Relaxed structures from a DFT study of the aqueous cleavage of the Si-N bond of SiF3-N(SiH3)2 (a cluster model of silicon nitride) by water (helped by NH3); 3 further explicit waters

They can include metastable forms and fragments. Learned potentials proposed many of the starting structures.

The reactants' complex (3 F, 17 H, 2 N, 4 O and 3 Si atoms, singlet), relaxed in B3LYP-D4 in a continuum of water:
29
pbc="F F F"
F 0.501 1.035 -1.268
Si 0.97 -0.419 -1.713
F 2.324 -0.11 -2.515
F -0.03 -0.947 -2.829
N 1.321 -1.513 -0.488
Si 0.23 -2.766 0.119
Si 2.934 -1.536 0.25
O -1.558 1.063 1.579
N 1.073 1.135 2.396
O -1.669 -0.553 -0.546
O -2.051 3.253 -0.116
O -2.615 1.472 -2.147
H 1.121 -3.902 0.472
H -0.476 -2.345 1.347
H -0.711 -3.201 -0.932
H 2.763 -1.907 1.673
H 3.81 -2.524 -0.42
H 3.518 -0.181 0.142
H -1.722 1.898 1.085
H -0.597 1.107 1.872
H 1.222 1.793 3.165
H 1.39 0.222 2.732
H 1.711 1.415 1.647
H -2.376 -1.203 -0.424
H -1.648 -0.017 0.298
H -2.846 3.771 0.084
H -2.294 2.697 -0.896
H -2.264 0.688 -1.655
H -2.029 1.573 -2.912

The products' complex (3 F, 17 H, 2 N, 4 O and 3 Si atoms, singlet), relaxed in B3LYP-D4 in a continuum of water:
29
pbc="F F F"
F -0.641 -1.723 -3.365
Si -0.946 -1.233 -1.76
F -0.75 -2.781 -1.256
F -1.242 -0.764 -0.147
N 1.276 -0.828 1.365
Si 1.112 -1.951 2.682
Si 2.737 -0.455 0.495
O 0.382 -0.215 -1.755
N -0.354 2.216 -0.464
O -3.116 1.744 -1.008
O 0.344 1.777 2.269
O -2.483 -0.701 -2.155
H 2.269 -1.773 3.591
H 1.075 -3.372 2.243
H -0.152 -1.661 3.404
H 3.023 -1.393 -0.619
H 2.678 0.923 -0.047
H 3.848 -0.547 1.475
H 0.695 0.873 2.091
H 0.889 -0.201 -2.58
H 0.073 1.409 -0.961
H -0.148 2.136 0.556
H -1.384 2.18 -0.627
H -3.531 2.313 -1.674
H 0.43 -0.783 0.781
H -0.422 1.635 2.846
H -2.98 0.877 -1.458
H 0.028 3.094 -0.828
H -2.711 -0.799 -3.092

An intermediate (3 F, 17 H, 2 N, 4 O and 3 Si atoms, singlet), relaxed in B3LYP-D4 in a continuum of water:
29
pbc="F F F"
F -1.45 1.645 -2.291
Si -1.323 0.584 -0.951
F -2.904 0.864 -0.608
F -1.241 -0.399 0.464
N -0.868 -0.752 -1.97
Si -0.864 -2.378 -1.335
Si -0.395 -0.433 -3.621
O 2.33 0.327 -0.078
N 1.021 -1.043 2.034
O -0.174 1.599 -0.241
O 0.973 0.887 4.088
O -0.414 2.5 2.375
H -0.695 -3.31 -2.479
H -2.143 -2.724 -0.67
H 0.25 -2.638 -0.389
H 0.646 0.619 -3.709
H 0.197 -1.681 -4.165
H -1.53 -0.065 -4.505
H 1.49 0.825 -0.193
H 0.484 1.526 3.51
H 1.076 -0.417 2.872
H -0.343 2.147 1.458
H 1.248 -2.009 2.286
H 2.42 -0.192 -0.892
H 0.001 2.399 -0.761
H 1.671 -0.689 1.299
H 1.828 1.307 4.266
H -1.363 2.492 2.572
H 0.071 -0.99 1.637

An intermediate (3 F, 17 H, 2 N, 4 O and 3 Si atoms, singlet), relaxed in B3LYP-D4 in a continuum of water:
29
pbc="F F F"
F 1.221 1.944 -1.614
Si 1.544 0.824 -0.38
F 2.796 1.75 0.129
F 1.745 -0.185 0.967
N 1.818 -0.47 -1.504
Si 1.657 -0.162 -3.219
Si 2.25 -2.053 -0.898
O -1.877 2.588 -0.747
N -1.123 -2.394 2.069
O -3.458 1.556 1.195
O -1.218 0.242 2.209
O -0.008 1.213 0.253
H 0.291 0.277 -3.594
H 1.92 -1.438 -3.93
H 2.637 0.833 -3.719
H 3.489 -2.034 -0.082
H 2.506 -2.929 -2.069
H 1.164 -2.683 -0.108
H -1.755 3.546 -0.655
H -2.556 2.334 -0.065
H -2.039 -2.828 1.927
H -0.537 -2.671 1.277
H -0.716 -2.829 2.901
H -2.734 1.078 1.663
H -3.824 2.169 1.851
H -0.866 0.513 3.071
H -1.19 -0.798 2.187
H -0.441 0.779 1.106
H -0.696 1.826 -0.221

An intermediate (3 F, 17 H, 2 N, 4 O and 3 Si atoms, singlet), relaxed in B3LYP-D4 in a continuum of water:
29
pbc="F F F"
F -0.308 0.981 2.557
Si 0.594 0.626 1.241
F 1.853 1.565 1.809
F 1.498 -0.73 1.355
N -0.93 -0.563 0.698
Si -1.574 -1.612 2.019
Si -2.222 0.365 -0.167
O 0.418 1.398 -0.182
N 1.703 3.609 -0.697
O -0.018 -2.215 -1.523
O 1.088 0.059 -2.518
O 1.319 -3.553 0.513
H -0.481 -1.964 2.944
H -2.635 -0.848 2.706
H -2.139 -2.822 1.385
H -1.871 0.501 -1.589
H -3.459 -0.447 -0.041
H -2.42 1.657 0.515
H 0.823 0.589 -1.73
H 0.951 2.288 -0.357
H 2.705 3.446 -0.823
H 1.609 4.3 0.051
H 1.365 4.053 -1.555
H -0.744 -2.541 -2.075
H -0.54 -1.202 -0.031
H 0.601 0.45 -3.259
H 0.383 -1.452 -2.013
H 0.857 -3.165 -0.262
H 1.575 -2.772 1.028
